Relaxed structures from a DFT study of an adlayer of Al(CH3) on Ni(111)

They can include metastable forms and reference structures, such as a clean host or a free molecule. Learned potentials proposed many of the starting structures, and made any amorphous part.

A slab (AlCH3Ni64, net moment 38.5 μB), relaxed in rev-vdW-DF2 with the first 32 atoms held:
69
Lattice="9.8909 0 0 -4.9455 8.5658 0 0 0 25" pbc="T T F"
Ni 0 0 6
Ni 2.473 0 6
Ni 4.946 0 6
Ni 7.418 0 6
Ni -1.236 2.141 6
Ni 1.236 2.141 6
Ni 3.709 2.141 6
Ni 6.182 2.141 6
Ni -2.473 4.283 6
Ni 0 4.283 6
Ni 2.473 4.283 6
Ni 4.946 4.283 6
Ni -3.709 6.424 6
Ni -1.236 6.424 6
Ni 1.236 6.424 6
Ni 3.709 6.424 6
Ni 0 1.428 8.019
Ni 2.473 1.428 8.019
Ni 4.946 1.428 8.019
Ni 7.418 1.428 8.019
Ni -1.236 3.569 8.019
Ni 1.236 3.569 8.019
Ni 3.709 3.569 8.019
Ni 6.182 3.569 8.019
Ni -2.473 5.71 8.019
Ni 0 5.71 8.019
Ni 2.473 5.71 8.019
Ni 4.946 5.71 8.019
Ni -3.709 7.852 8.019
Ni -1.236 7.852 8.019
Ni 1.236 7.852 8.019
Ni 3.709 7.852 8.019
Ni 1.239 0.712 10.034
Ni 3.716 0.712 10.035
Ni 6.19 0.709 10.03
Ni 8.656 0.709 10.029
Ni 0.005 2.856 10.029
Ni 2.478 2.852 10.036
Ni 4.949 2.857 10.029
Ni 7.423 2.853 10.019
Ni -1.228 4.992 10.03
Ni 1.238 4.993 10.043
Ni 3.716 4.993 10.042
Ni 6.183 4.992 10.029
Ni -2.468 7.133 10.035
Ni 0.004 7.136 10.037
Ni 2.477 7.139 10.043
Ni 4.951 7.135 10.036
Ni 7.423 0.002 12.05
Ni -1.21 2.126 12.03
Ni 1.243 2.138 12.034
Ni 3.713 2.139 12.034
Ni 6.165 2.126 12.029
Ni -2.467 4.305 12.029
Ni 0.001 4.278 12.05
Ni 2.477 4.28 12.037
Ni 4.954 4.278 12.049
Ni -3.705 6.422 12.034
Ni -1.23 6.422 12.035
Ni 1.241 6.422 12.038
Ni 3.714 6.422 12.037
Ni -4.94 8.562 12.034
Ni -2.467 8.563 12.031
Ni 0.005 8.562 12.035
Al 7.422 2.853 13.897
C 7.423 2.854 15.85
H 7.704 1.863 16.235
H 6.424 3.107 16.235
H -1.75 3.594 16.233

A slab (AlCH3Ni64, net moment 38.6 μB), relaxed in rev-vdW-DF2 with the first 32 atoms held:
69
Lattice="9.8909 0 0 -4.9455 8.5658 0 0 0 25" pbc="T T F"
Ni 0 0 6
Ni 2.473 0 6
Ni 4.946 0 6
Ni 7.418 0 6
Ni -1.236 2.141 6
Ni 1.236 2.141 6
Ni 3.709 2.141 6
Ni 6.182 2.141 6
Ni -2.473 4.283 6
Ni 0 4.283 6
Ni 2.473 4.283 6
Ni 4.946 4.283 6
Ni -3.709 6.424 6
Ni -1.236 6.424 6
Ni 1.236 6.424 6
Ni 3.709 6.424 6
Ni 0 1.428 8.019
Ni 2.473 1.428 8.019
Ni 4.946 1.428 8.019
Ni 7.418 1.428 8.019
Ni -1.236 3.569 8.019
Ni 1.236 3.569 8.019
Ni 3.709 3.569 8.019
Ni 6.182 3.569 8.019
Ni -2.473 5.71 8.019
Ni 0 5.71 8.019
Ni 2.473 5.71 8.019
Ni 4.946 5.71 8.019
Ni -3.709 7.852 8.019
Ni -1.236 7.852 8.019
Ni 1.236 7.852 8.019
Ni 3.709 7.852 8.019
Ni 1.239 0.708 10.04
Ni 3.712 0.712 10.038
Ni 6.188 0.712 10.037
Ni 8.662 0.708 10.039
Ni 4.95 2.848 10.024
Ni 0.005 2.852 10.034
Ni 2.479 2.856 10.04
Ni 7.423 2.856 10.039
Ni -1.234 4.993 10.039
Ni 1.245 4.993 10.039
Ni 3.714 4.994 10.025
Ni 6.187 4.994 10.025
Ni -2.464 7.137 10.024
Ni 0.005 7.134 10.037
Ni 2.473 7.138 10.024
Ni 4.95 7.136 10.025
Ni -1.231 2.139 12.034
Ni 1.242 2.138 12.034
Ni 3.716 2.138 12.035
Ni 6.186 2.138 12.034
Ni 0.006 4.279 12.034
Ni 4.951 4.26 12.032
Ni -3.687 6.431 12.032
Ni -1.231 6.423 12.033
Ni 1.242 6.424 12.034
Ni 3.698 6.431 12.031
Ni -2.466 8.561 12.035
Ni 0.005 8.563 12.035
Ni 2.476 8.562 12.034
Ni -2.473 4.283 12.052
Ni 2.484 4.283 12.052
Ni -4.94 8.556 12.052
Al 4.951 5.708 13.905
C 4.951 5.71 15.857
H 4.218 4.986 16.243
H 5.945 5.438 16.242
H 4.69 6.707 16.24

A slab (AlCH3Ni64, net moment 38.5 μB), relaxed in rev-vdW-DF2 with the first 32 atoms held:
69
Lattice="9.8909 0 0 -4.9455 8.5658 0 0 0 25" pbc="T T F"
Ni 0 0 6
Ni 2.473 0 6
Ni 4.946 0 6
Ni 7.418 0 6
Ni -1.236 2.141 6
Ni 1.236 2.141 6
Ni 3.709 2.141 6
Ni 6.182 2.141 6
Ni -2.473 4.283 6
Ni 0 4.283 6
Ni 2.473 4.283 6
Ni 4.946 4.283 6
Ni -3.709 6.424 6
Ni -1.236 6.424 6
Ni 1.236 6.424 6
Ni 3.709 6.424 6
Ni 0 1.428 8.019
Ni 2.473 1.428 8.019
Ni 4.946 1.428 8.019
Ni 7.418 1.428 8.019
Ni -1.236 3.569 8.019
Ni 1.236 3.569 8.019
Ni 3.709 3.569 8.019
Ni 6.182 3.569 8.019
Ni -2.473 5.71 8.019
Ni 0 5.71 8.019
Ni 2.473 5.71 8.019
Ni 4.946 5.71 8.019
Ni -3.709 7.852 8.019
Ni -1.236 7.852 8.019
Ni 1.236 7.852 8.019
Ni 3.709 7.852 8.019
Ni 1.243 0.71 10.041
Ni 3.71 0.709 10.029
Ni 6.19 0.709 10.029
Ni 8.656 0.71 10.043
Ni 4.95 2.85 10.034
Ni 0.005 2.856 10.042
Ni 2.478 2.852 10.036
Ni 7.423 2.853 10.037
Ni -1.228 4.992 10.029
Ni 1.238 4.992 10.029
Ni 3.712 4.995 10.034
Ni 6.189 4.995 10.034
Ni -2.469 7.14 10.029
Ni 0.005 7.135 10.019
Ni 2.478 7.139 10.029
Ni 4.951 7.135 10.036
Ni 4.951 0.022 12.029
Ni -1.232 2.139 12.037
Ni 1.241 2.139 12.037
Ni 3.713 2.139 12.034
Ni 6.188 2.139 12.035
Ni -2.468 4.279 12.034
Ni 0.005 4.285 12.05
Ni 2.479 4.279 12.034
Ni 4.951 4.28 12.031
Ni -3.705 6.422 12.034
Ni -1.253 6.409 12.029
Ni 1.263 6.409 12.03
Ni 3.715 6.421 12.033
Ni -4.941 8.563 12.037
Ni -2.464 8.561 12.048
Ni 2.474 8.561 12.05
Al 0.003 7.136 13.897
C 0.004 7.134 15.849
H -0.264 6.139 16.233
H 1 7.399 16.234
H -0.724 7.864 16.235

A slab (Al3C3H9Ni64, net moment 36.5 μB), relaxed in rev-vdW-DF2 with the first 32 atoms held:
79
Lattice="9.8909 0 0 -4.9455 8.5658 0 0 0 25" pbc="T T F"
Ni 0 0 6
Ni 2.473 0 6
Ni 4.946 0 6
Ni 7.418 0 6
Ni -1.236 2.141 6
Ni 1.236 2.141 6
Ni 3.709 2.141 6
Ni 6.182 2.141 6
Ni -2.473 4.283 6
Ni 0 4.283 6
Ni 2.473 4.283 6
Ni 4.946 4.283 6
Ni -3.709 6.424 6
Ni -1.236 6.424 6
Ni 1.236 6.424 6
Ni 3.709 6.424 6
Ni 0 1.428 8.019
Ni 2.473 1.428 8.019
Ni 4.946 1.428 8.019
Ni 7.418 1.428 8.019
Ni -1.236 3.569 8.019
Ni 1.236 3.569 8.019
Ni 3.709 3.569 8.019
Ni 6.182 3.569 8.019
Ni -2.473 5.71 8.019
Ni 0 5.71 8.019
Ni 2.473 5.71 8.019
Ni 4.946 5.71 8.019
Ni -3.709 7.852 8.019
Ni -1.236 7.852 8.019
Ni 1.236 7.852 8.019
Ni 3.709 7.852 8.019
Ni 1.236 0.708 10.03
Ni 3.724 0.705 10.024
Ni 6.181 0.703 10.034
Ni 8.663 0.703 10.045
Ni 0.008 2.85 10.038
Ni 2.477 2.858 10.03
Ni 4.954 2.858 10.027
Ni 7.429 2.863 10.029
Ni -1.237 4.983 10.029
Ni 1.25 4.995 10.045
Ni 3.725 4.981 10.036
Ni -2.471 7.13 10.027
Ni 0.009 7.144 10.034
Ni 2.471 7.139 10.013
Ni 4.967 7.132 10.036
Ni 6.187 4.994 10.071
Ni 2.479 0.028 12.018
Ni -1.218 2.13 12.04
Ni 1.242 2.138 12.037
Ni 3.687 2.121 12.017
Ni 6.233 2.114 12.001
Ni 0.019 4.272 12.04
Ni -1.186 6.393 11.999
Ni 1.249 6.427 12.041
Ni 3.688 6.437 11.979
Ni 2.477 8.554 12.041
Ni 4.942 0.002 12.1
Ni -2.443 4.266 12.077
Ni 2.483 4.279 12.068
Ni -4.937 8.559 12.068
Ni 4.958 4.26 12.16
Ni -3.683 6.425 12.159
Al 4.993 2.586 13.901
Al 4.742 5.83 13.934
Al -2.213 7.228 13.901
C 5.039 2.361 15.849
C -1.986 7.296 15.848
C 4.454 5.999 15.87
H 5.174 1.296 16.095
H 3.481 5.556 16.137
H 4.431 7.064 16.149
H -0.956 7.601 16.088
H 4.106 2.708 16.319
H 5.878 2.92 16.29
H -2.162 6.309 16.303
H -2.677 8.017 16.31
H 5.234 5.502 16.465

A slab (Al3C3H9Ni64, net moment 37.1 μB), relaxed in rev-vdW-DF2 with the first 32 atoms held:
79
Lattice="9.8909 0 0 -4.9455 8.5658 0 0 0 25" pbc="T T F"
Ni 0 0 6
Ni 2.473 0 6
Ni 4.946 0 6
Ni 7.418 0 6
Ni -1.236 2.141 6
Ni 1.236 2.141 6
Ni 3.709 2.141 6
Ni 6.182 2.141 6
Ni -2.473 4.283 6
Ni 0 4.283 6
Ni 2.473 4.283 6
Ni 4.946 4.283 6
Ni -3.709 6.424 6
Ni -1.236 6.424 6
Ni 1.236 6.424 6
Ni 3.709 6.424 6
Ni 0 1.428 8.019
Ni 2.473 1.428 8.019
Ni 4.946 1.428 8.019
Ni 7.418 1.428 8.019
Ni -1.236 3.569 8.019
Ni 1.236 3.569 8.019
Ni 3.709 3.569 8.019
Ni 6.182 3.569 8.019
Ni -2.473 5.71 8.019
Ni 0 5.71 8.019
Ni 2.473 5.71 8.019
Ni 4.946 5.71 8.019
Ni -3.709 7.852 8.019
Ni -1.236 7.852 8.019
Ni 1.236 7.852 8.019
Ni 3.709 7.852 8.019
Ni 1.249 0.702 10.026
Ni 3.713 0.721 10.044
Ni 6.192 0.704 10.027
Ni 0.003 2.86 10.025
Ni 2.489 2.856 10.045
Ni 4.942 2.853 10.042
Ni 7.434 2.856 10.016
Ni -1.222 4.994 10.046
Ni 1.251 4.983 10.044
Ni 3.714 4.98 10.044
Ni 6.181 4.987 10.047
Ni -2.461 7.141 10.046
Ni 0.002 7.131 10.006
Ni 2.477 7.137 10.027
Ni 4.962 7.137 10.017
Ni 8.655 0.704 10.051
Ni -1.23 2.134 12.038
Ni 1.206 2.114 11.985
Ni 6.228 2.154 11.999
Ni -2.457 4.276 12.038
Ni -3.695 6.422 12.038
Ni -1.228 6.418 12.038
Ni 1.212 6.426 12.016
Ni 3.755 6.436 12.001
Ni 0.002 8.523 12.017
Ni -4.937 8.554 12.039
Ni 0.008 4.268 12.071
Ni 4.966 4.28 12.08
Ni 2.469 8.549 12.108
Ni -2.471 8.564 12.071
Ni 3.742 2.123 12.158
Ni 2.483 4.297 12.16
Al 5.212 1.312 13.906
Al 2.284 2.723 13.932
Al 2.514 5.973 13.906
C 5.438 1.237 15.853
C 1.997 2.551 15.867
C 2.558 6.194 15.854
H 6.472 0.944 16.092
H 1.013 2.968 16.132
H 2.688 7.259 16.102
H 2.004 1.487 16.151
H 4.756 0.502 16.309
H 5.247 2.218 16.314
H 3.4 5.638 16.295
H 1.627 5.841 16.322
H 2.763 3.071 16.462

A slab (Al3C3H9Ni64, net moment 36.5 μB), relaxed in rev-vdW-DF2 with the first 32 atoms held:
79
Lattice="9.8909 0 0 -4.9455 8.5658 0 0 0 25" pbc="T T F"
Ni 0 0 6
Ni 2.473 0 6
Ni 4.946 0 6
Ni 7.418 0 6
Ni -1.236 2.141 6
Ni 1.236 2.141 6
Ni 3.709 2.141 6
Ni 6.182 2.141 6
Ni -2.473 4.283 6
Ni 0 4.283 6
Ni 2.473 4.283 6
Ni 4.946 4.283 6
Ni -3.709 6.424 6
Ni -1.236 6.424 6
Ni 1.236 6.424 6
Ni 3.709 6.424 6
Ni 0 1.428 8.019
Ni 2.473 1.428 8.019
Ni 4.946 1.428 8.019
Ni 7.418 1.428 8.019
Ni -1.236 3.569 8.019
Ni 1.236 3.569 8.019
Ni 3.709 3.569 8.019
Ni 6.182 3.569 8.019
Ni -2.473 5.71 8.019
Ni 0 5.71 8.019
Ni 2.473 5.71 8.019
Ni 4.946 5.71 8.019
Ni -3.709 7.852 8.019
Ni -1.236 7.852 8.019
Ni 1.236 7.852 8.019
Ni 3.709 7.852 8.019
Ni 1.235 0.715 10.016
Ni 3.727 0.713 10.042
Ni 6.181 0.714 10.044
Ni 8.667 0.717 10.024
Ni 2.488 2.846 10.047
Ni 4.955 2.84 10.043
Ni 7.418 2.84 10.045
Ni 0 2.851 10.046
Ni -1.223 4.989 10.005
Ni 1.24 4.999 10.046
Ni 3.708 4.997 10.017
Ni 6.193 4.996 10.027
Ni -2.467 7.128 10.027
Ni 0.013 7.146 10.045
Ni 2.476 7.125 10.024
Ni 4.961 7.129 10.051
Ni 2.449 0.015 11.997
Ni 1.24 2.136 12.038
Ni -2.426 4.285 12.016
Ni 0.013 4.276 12.037
Ni 2.48 4.282 12.039
Ni 4.922 4.295 12
Ni -1.215 6.382 12.016
Ni 3.724 6.414 12.039
Ni 2.525 8.535 11.983
Ni -4.93 8.558 12.039
Ni -1.224 2.125 12.072
Ni 3.711 2.14 12.079
Ni -3.681 6.408 12.107
Ni 1.256 6.422 12.072
Ni 6.192 2.155 12.159
Ni -0.01 8.548 12.158
Al 6.4 0.581 13.93
Al 6.163 3.832 13.905
Al -1.482 7.738 13.903
C 6.69 0.404 15.864
C 6.123 4.044 15.854
C -1.703 7.663 15.851
H 7.673 0.825 16.128
H 6.015 5.11 16.109
H -2.743 7.396 16.091
H 1.744 7.905 16.144
H 3.46 0.072 16.314
H 5.269 3.503 16.29
H 7.046 3.669 16.321
H -1.039 6.91 16.302
H 5.924 0.919 16.462

A slab (Al3C3H9Ni64, net moment 36.6 μB), relaxed in rev-vdW-DF2 with the first 32 atoms held:
79
Lattice="9.8909 0 0 -4.9455 8.5658 0 0 0 25" pbc="T T F"
Ni 0 0 6
Ni 2.473 0 6
Ni 4.946 0 6
Ni 7.418 0 6
Ni -1.236 2.141 6
Ni 1.236 2.141 6
Ni 3.709 2.141 6
Ni 6.182 2.141 6
Ni -2.473 4.283 6
Ni 0 4.283 6
Ni 2.473 4.283 6
Ni 4.946 4.283 6
Ni -3.709 6.424 6
Ni -1.236 6.424 6
Ni 1.236 6.424 6
Ni 3.709 6.424 6
Ni 0 1.428 8.019
Ni 2.473 1.428 8.019
Ni 4.946 1.428 8.019
Ni 7.418 1.428 8.019
Ni -1.236 3.569 8.019
Ni 1.236 3.569 8.019
Ni 3.709 3.569 8.019
Ni 6.182 3.569 8.019
Ni -2.473 5.71 8.019
Ni 0 5.71 8.019
Ni 2.473 5.71 8.019
Ni 4.946 5.71 8.019
Ni -3.709 7.852 8.019
Ni -1.236 7.852 8.019
Ni 1.236 7.852 8.019
Ni 3.709 7.852 8.019
Ni 1.239 0.7 10.027
Ni 6.191 0.711 10.025
Ni 8.67 0.719 10.045
Ni 0.005 2.849 10.028
Ni 2.486 2.857 10.032
Ni 4.945 2.85 10.016
Ni 7.437 2.852 10.043
Ni -1.24 4.992 10.028
Ni 1.251 4.994 10.033
Ni 3.709 4.988 10.037
Ni 6.192 4.99 10.039
Ni -2.47 7.131 10.046
Ni 2.475 7.128 10.016
Ni 4.953 7.137 10.039
Ni 3.719 0.713 10.05
Ni 0.012 7.134 10.05
Ni 1.281 2.103 12.004
Ni 6.173 2.154 12.016
Ni 0 4.322 12.007
Ni 4.973 4.258 12.031
Ni -1.23 6.426 12.042
Ni 3.711 6.446 12.028
Ni 2.489 8.534 12.02
Ni -2.456 8.553 12.042
Ni 4.968 0.001 12.066
Ni 3.725 2.139 12.056
Ni -2.463 4.284 12.067
Ni 2.441 4.253 12.115
Ni 1.253 6.422 12.055
Ni 6.183 6.414 12.061
Ni -4.927 8.556 12.067
Ni -1.215 2.141 12.168
Al 7.257 1.33 13.914
Al 0.262 2.99 13.898
Al 3.793 5.041 13.901
C 7.042 1.214 15.859
C 0.386 3.054 15.855
C 3.891 5.098 15.858
H 6.069 0.752 16.091
H 1.357 3.466 16.168
H 4.784 5.662 16.169
H 7.832 0.596 16.313
H 0.285 2.048 16.29
H 7.072 2.21 16.328
H -0.407 3.692 16.276
H 3.96 4.084 16.282
H 3.005 5.593 16.286

A slab (Al4C4H12Ni64, net moment 35.6 μB), relaxed in rev-vdW-DF2 with the first 32 atoms held:
84
Lattice="9.8909 0 0 -4.9455 8.5658 0 0 0 25" pbc="T T F"
Ni 0 0 6
Ni 2.473 0 6
Ni 4.946 0 6
Ni 7.418 0 6
Ni -1.236 2.141 6
Ni 1.236 2.141 6
Ni 3.709 2.141 6
Ni 6.182 2.141 6
Ni -2.473 4.283 6
Ni 0 4.283 6
Ni 2.473 4.283 6
Ni 4.946 4.283 6
Ni -3.709 6.424 6
Ni -1.236 6.424 6
Ni 1.236 6.424 6
Ni 3.709 6.424 6
Ni 0 1.428 8.019
Ni 2.473 1.428 8.019
Ni 4.946 1.428 8.019
Ni 7.418 1.428 8.019
Ni -1.236 3.569 8.019
Ni 1.236 3.569 8.019
Ni 3.709 3.569 8.019
Ni 6.182 3.569 8.019
Ni -2.473 5.71 8.019
Ni 0 5.71 8.019
Ni 2.473 5.71 8.019
Ni 4.946 5.71 8.019
Ni -3.709 7.852 8.019
Ni -1.236 7.852 8.019
Ni 1.236 7.852 8.019
Ni 3.709 7.852 8.019
Ni 1.249 0.695 10.037
Ni 6.18 0.698 10.023
Ni 8.671 0.704 10.049
Ni -0.002 2.857 10.008
Ni 2.495 2.853 10.037
Ni 4.948 2.854 10.034
Ni 7.431 2.864 10.023
Ni -1.238 4.981 10.023
Ni 1.253 4.987 10.049
Ni 3.722 4.978 10.037
Ni -2.47 7.137 10.034
Ni 0.013 7.147 10.023
Ni 2.471 7.139 10.008
Ni 4.968 7.136 10.037
Ni 3.715 0.71 10.068
Ni 6.188 4.993 10.068
Ni -1.219 2.137 12.039
Ni 6.244 2.105 11.967
Ni 1.209 2.157 11.966
Ni 0.012 4.27 12.039
Ni -1.173 6.388 11.966
Ni 1.254 6.42 12.039
Ni 3.681 6.44 11.966
Ni 2.485 8.553 12.039
Ni 3.722 2.133 12.146
Ni -2.446 4.268 12.094
Ni 2.481 4.278 12.095
Ni 4.959 4.276 12.146
Ni -3.696 6.416 12.146
Ni -4.937 8.561 12.095
Ni -2.459 8.558 12.145
Ni 0.026 8.55 12.094
Al 2.226 1.568 13.924
Al 5.223 2.696 13.92
Al 4.7 5.854 13.924
Al -2.194 6.977 13.919
C 1.927 1.739 15.86
C 5.531 2.52 15.854
C 4.403 6.03 15.86
C -1.881 6.797 15.852
H 0.97 1.263 16.128
H 5.599 1.454 16.122
H 1.86 2.806 16.13
H 6.489 2.996 16.119
H 3.445 5.558 16.13
H -1.812 5.73 16.116
H 4.339 7.098 16.126
H -0.922 7.272 16.116
H 2.725 1.279 16.461
H 4.737 2.98 16.459
H 5.199 5.57 16.461
H -2.674 7.255 16.462

A slab (Al4C4H12Ni64, net moment 35.9 μB), relaxed in rev-vdW-DF2 with the first 32 atoms held:
84
Lattice="9.8909 0 0 -4.9455 8.5658 0 0 0 25" pbc="T T F"
Ni 0 0 6
Ni 2.473 0 6
Ni 4.946 0 6
Ni 7.418 0 6
Ni -1.236 2.141 6
Ni 1.236 2.141 6
Ni 3.709 2.141 6
Ni 6.182 2.141 6
Ni -2.473 4.283 6
Ni 0 4.283 6
Ni 2.473 4.283 6
Ni 4.946 4.283 6
Ni -3.709 6.424 6
Ni -1.236 6.424 6
Ni 1.236 6.424 6
Ni 3.709 6.424 6
Ni 0 1.428 8.019
Ni 2.473 1.428 8.019
Ni 4.946 1.428 8.019
Ni 7.418 1.428 8.019
Ni -1.236 3.569 8.019
Ni 1.236 3.569 8.019
Ni 3.709 3.569 8.019
Ni 6.182 3.569 8.019
Ni -2.473 5.71 8.019
Ni 0 5.71 8.019
Ni 2.473 5.71 8.019
Ni 4.946 5.71 8.019
Ni -3.709 7.852 8.019
Ni -1.236 7.852 8.019
Ni 1.236 7.852 8.019
Ni 3.709 7.852 8.019
Ni 1.251 0.713 10.047
Ni 3.728 0.698 10.038
Ni 8.652 0.692 10.029
Ni 7.423 2.846 10.024
Ni 0.015 2.865 10.034
Ni 2.473 2.851 9.999
Ni 4.967 2.854 10.044
Ni -1.218 4.981 10.02
Ni 3.72 4.982 10.032
Ni 6.176 4.989 10.038
Ni -2.468 7.141 10.024
Ni 0.018 7.139 10.043
Ni 2.469 7.139 10.045
Ni 4.963 7.138 10.015
Ni 6.191 0.71 10.076
Ni 1.236 5.001 10.053
Ni -1.179 2.104 11.993
Ni 1.252 2.136 12.04
Ni 3.683 2.15 11.978
Ni 2.472 4.235 12.024
Ni -2.469 4.311 12.017
Ni -3.7 6.422 12.038
Ni -1.262 6.396 11.983
Ni 3.761 6.439 11.996
Ni -4.918 8.553 12.038
Ni 6.217 2.15 12.149
Ni -0.01 4.271 12.117
Ni 4.94 4.281 12.124
Ni -2.456 8.554 12.076
Ni 2.51 8.555 12.096
Ni 1.279 6.398 12.15
Ni 0.012 8.56 12.16
Al 4.765 1.599 13.93
Al 7.697 2.944 13.893
Al 2.759 5.598 13.902
Al -0.166 6.958 13.928
C 7.953 2.981 15.84
C 3.01 5.566 15.85
C 4.502 1.791 15.87
C -0.44 6.763 15.867
H 3.508 1.407 16.15
H -0.894 3.251 16.066
H 4.052 5.293 16.08
H -0.405 5.699 16.148
H -1.432 7.155 16.142
H 4.548 2.854 16.154
H 7.756 1.992 16.282
H 7.292 3.715 16.327
H 2.345 4.837 16.339
H 2.816 6.557 16.288
H 5.257 1.249 16.458
H 0.316 7.298 16.459

A slab (Al4C4H12Ni64, net moment 35.9 μB), relaxed in rev-vdW-DF2 with the first 32 atoms held:
84
Lattice="9.8909 0 0 -4.9455 8.5658 0 0 0 25" pbc="T T F"
Ni 0 0 6
Ni 2.473 0 6
Ni 4.946 0 6
Ni 7.418 0 6
Ni -1.236 2.141 6
Ni 1.236 2.141 6
Ni 3.709 2.141 6
Ni 6.182 2.141 6
Ni -2.473 4.283 6
Ni 0 4.283 6
Ni 2.473 4.283 6
Ni 4.946 4.283 6
Ni -3.709 6.424 6
Ni -1.236 6.424 6
Ni 1.236 6.424 6
Ni 3.709 6.424 6
Ni 0 1.428 8.019
Ni 2.473 1.428 8.019
Ni 4.946 1.428 8.019
Ni 7.418 1.428 8.019
Ni -1.236 3.569 8.019
Ni 1.236 3.569 8.019
Ni 3.709 3.569 8.019
Ni 6.182 3.569 8.019
Ni -2.473 5.71 8.019
Ni 0 5.71 8.019
Ni 2.473 5.71 8.019
Ni 4.946 5.71 8.019
Ni -3.709 7.852 8.019
Ni -1.236 7.852 8.019
Ni 1.236 7.852 8.019
Ni 3.709 7.852 8.019
Ni 1.247 0.699 10.032
Ni 3.703 0.706 10.038
Ni 6.2 0.698 10.02
Ni -0.004 2.856 10.045
Ni 2.49 2.855 10.015
Ni 4.95 2.858 10.024
Ni 7.436 2.856 10.043
Ni 1.233 4.975 10.029
Ni 3.724 4.995 10.047
Ni 6.201 4.981 10.038
Ni -2.452 7.137 10.044
Ni 0.004 7.129 10.024
Ni 2.488 7.147 10.034
Ni 4.946 7.133 9.999
Ni 8.653 0.718 10.053
Ni -1.227 4.992 10.076
Ni 4.949 0.028 12.018
Ni 3.718 2.139 12.038
Ni 6.155 2.112 11.982
Ni 1.288 2.156 11.997
Ni 2.5 4.27 12.038
Ni 1.293 6.386 11.992
Ni 3.725 6.418 12.04
Ni 6.156 6.432 11.978
Ni 4.944 8.518 12.023
Ni 0.037 4.271 12.096
Ni 4.962 4.271 12.076
Ni -1.202 6.432 12.15
Ni -2.478 8.564 12.124
Ni 2.463 8.553 12.117
Ni -1.194 2.115 12.151
Ni -2.461 4.276 12.16
Al 0.284 1.312 13.902
Al 7.25 2.672 13.928
Al -2.655 5.88 13.93
Al 0.279 7.224 13.893
C 0.536 7.256 15.84
C 0.532 1.273 15.85
C 6.97 2.471 15.865
C -2.921 6.072 15.87
H 1.578 1.017 16.081
H 7.018 1.407 16.144
H 5.972 2.85 16.135
H 5.973 5.691 16.146
H 1.583 7.516 16.065
H -2.873 7.135 16.153
H -0.121 0.53 16.333
H 0.319 2.258 16.294
H 0.332 6.268 16.28
H -0.117 7.994 16.33
H 7.717 3.014 16.463
H -2.17 5.527 16.46

A slab (Al4C4H12Ni64, net moment 35.9 μB), relaxed in rev-vdW-DF2 with the first 32 atoms held:
84
Lattice="9.8909 0 0 -4.9455 8.5658 0 0 0 25" pbc="T T F"
Ni 0 0 6
Ni 2.473 0 6
Ni 4.946 0 6
Ni 7.418 0 6
Ni -1.236 2.141 6
Ni 1.236 2.141 6
Ni 3.709 2.141 6
Ni 6.182 2.141 6
Ni -2.473 4.283 6
Ni 0 4.283 6
Ni 2.473 4.283 6
Ni 4.946 4.283 6
Ni -3.709 6.424 6
Ni -1.236 6.424 6
Ni 1.236 6.424 6
Ni 3.709 6.424 6
Ni 0 1.428 8.019
Ni 2.473 1.428 8.019
Ni 4.946 1.428 8.019
Ni 7.418 1.428 8.019
Ni -1.236 3.569 8.019
Ni 1.236 3.569 8.019
Ni 3.709 3.569 8.019
Ni 6.182 3.569 8.019
Ni -2.473 5.71 8.019
Ni 0 5.71 8.019
Ni 2.473 5.71 8.019
Ni 4.946 5.71 8.019
Ni -3.709 7.852 8.019
Ni -1.236 7.852 8.019
Ni 1.236 7.852 8.019
Ni 3.709 7.852 8.019
Ni 3.71 0.698 10.025
Ni 6.198 0.705 10.031
Ni 2.475 2.846 10.022
Ni 7.433 2.846 10.023
Ni 4.958 2.868 10.026
Ni -1.216 4.988 10.025
Ni 1.236 4.987 10.032
Ni 3.73 4.979 10.027
Ni 6.173 4.987 10.027
Ni -2.463 7.142 10.031
Ni 0.009 7.133 10.037
Ni 2.476 7.147 10.026
Ni 4.954 7.141 10.022
Ni 1.24 0.711 10.071
Ni 8.669 0.713 10.071
Ni 0.008 2.843 10.071
Ni 3.763 2.106 11.984
Ni 6.163 2.114 12.014
Ni -2.457 4.324 11.987
Ni 2.482 4.312 12.013
Ni -3.662 6.4 12.011
Ni -1.215 6.421 12.039
Ni 1.241 6.42 12.039
Ni 3.678 6.396 11.986
Ni 0.016 8.549 12.038
Ni 8.634 2.155 12.15
Ni 0.012 4.29 12.079
Ni -2.444 8.55 12.079
Ni 2.473 8.55 12.079
Ni 1.287 2.151 12.151
Ni 4.957 4.276 12.185
Ni 4.959 8.517 12.152
Al 2.822 2.981 13.892
Al 7.151 3.062 13.895
Al 4.915 6.771 13.893
Al 0.011 1.422 13.978
C 3.086 2.994 15.839
C 7.003 3.279 15.842
C 4.8 6.535 15.839
C 0.019 1.417 15.951
H 4.127 3.26 16.07
H 6.267 4.061 16.074
H 4.492 5.505 16.069
H 0.818 0.767 16.338
H 8.951 1.05 16.347
H 2.892 1.999 16.265
H 6.685 2.347 16.335
H 0.184 2.431 16.345
H -1.925 3.587 16.276
H 2.424 3.718 16.339
H 5.764 6.727 16.335
H 4.049 7.213 16.272
